Relaxed structures: Fm-3m CaS(100) on Cmcm Ta3N5(001)

5 cells of CaS(100) on 4 of Ta3N5(001), with [011] along [100]; the film is strained by +1.9% and −3.6% in the plane and +0.5% along its normal. The learned potential PET-MAD placed the film on the substrate, for up to three pairs of terminations. DFT then relaxed up to 6 Å on each side of the interface, with the rest of the substrate held and the rest of the film rigid, and the same atoms of each slab alone.

The strained slab of Fm-3m CaS(100) alone (35 Ca and 35 S atoms), relaxed in r2SCAN+rVV10:
70
Lattice="3.874 0 0 0 20.4808 0 0 0 30.24" pbc="T T F"
S 0.874 0.523 6.552
Ca 2.811 2.571 6.646
S 0.874 4.62 6.552
Ca 2.811 6.668 6.646
S 0.874 8.716 6.552
Ca 2.811 10.764 6.646
S 0.874 12.812 6.552
Ca 2.811 14.86 6.646
S 0.874 16.908 6.552
Ca 2.811 18.956 6.646
Ca 0.873 0.524 9.408
S 2.81 2.572 9.43
Ca 0.873 4.62 9.408
S 2.81 6.669 9.43
Ca 0.873 8.716 9.408
S 2.81 10.765 9.43
Ca 0.873 12.813 9.408
S 2.81 14.861 9.43
Ca 0.873 16.909 9.408
S 2.81 18.957 9.43
S 0.872 0.525 12.264
Ca 2.809 2.574 12.264
S 0.872 4.622 12.264
Ca 2.809 6.67 12.264
S 0.872 8.718 12.264
Ca 2.809 10.766 12.264
S 0.872 12.814 12.264
Ca 2.809 14.862 12.264
S 0.872 16.91 12.264
Ca 2.809 18.958 12.264
Ca 0.872 0.525 15.12
S 2.809 2.574 15.12
Ca 0.872 4.622 15.12
S 2.809 6.67 15.12
Ca 0.872 8.718 15.12
S 2.809 10.766 15.12
Ca 0.872 12.814 15.12
S 2.809 14.862 15.12
Ca 0.872 16.91 15.12
S 2.809 18.958 15.12
S 0.872 0.525 17.976
Ca 2.809 2.574 17.976
S 0.872 4.622 17.976
Ca 2.809 6.67 17.976
S 0.872 8.718 17.976
Ca 2.809 10.766 17.976
S 0.872 12.814 17.976
Ca 2.809 14.862 17.976
S 0.872 16.91 17.976
Ca 2.809 18.958 17.976
Ca 0.874 0.524 20.839
S 2.81 2.573 20.803
Ca 0.874 4.62 20.839
S 2.81 6.669 20.803
Ca 0.874 8.716 20.839
S 2.81 10.765 20.803
Ca 0.874 12.813 20.839
S 2.81 14.861 20.803
Ca 0.874 16.909 20.839
S 2.81 18.957 20.803
Ca 2.813 2.571 23.603
Ca 2.813 6.667 23.603
Ca 2.813 10.763 23.603
Ca 2.813 14.859 23.603
Ca 2.813 18.955 23.603
S 0.876 0.523 23.686
S 0.876 4.62 23.686
S 0.876 8.716 23.686
S 0.876 12.812 23.686
S 0.876 16.908 23.686
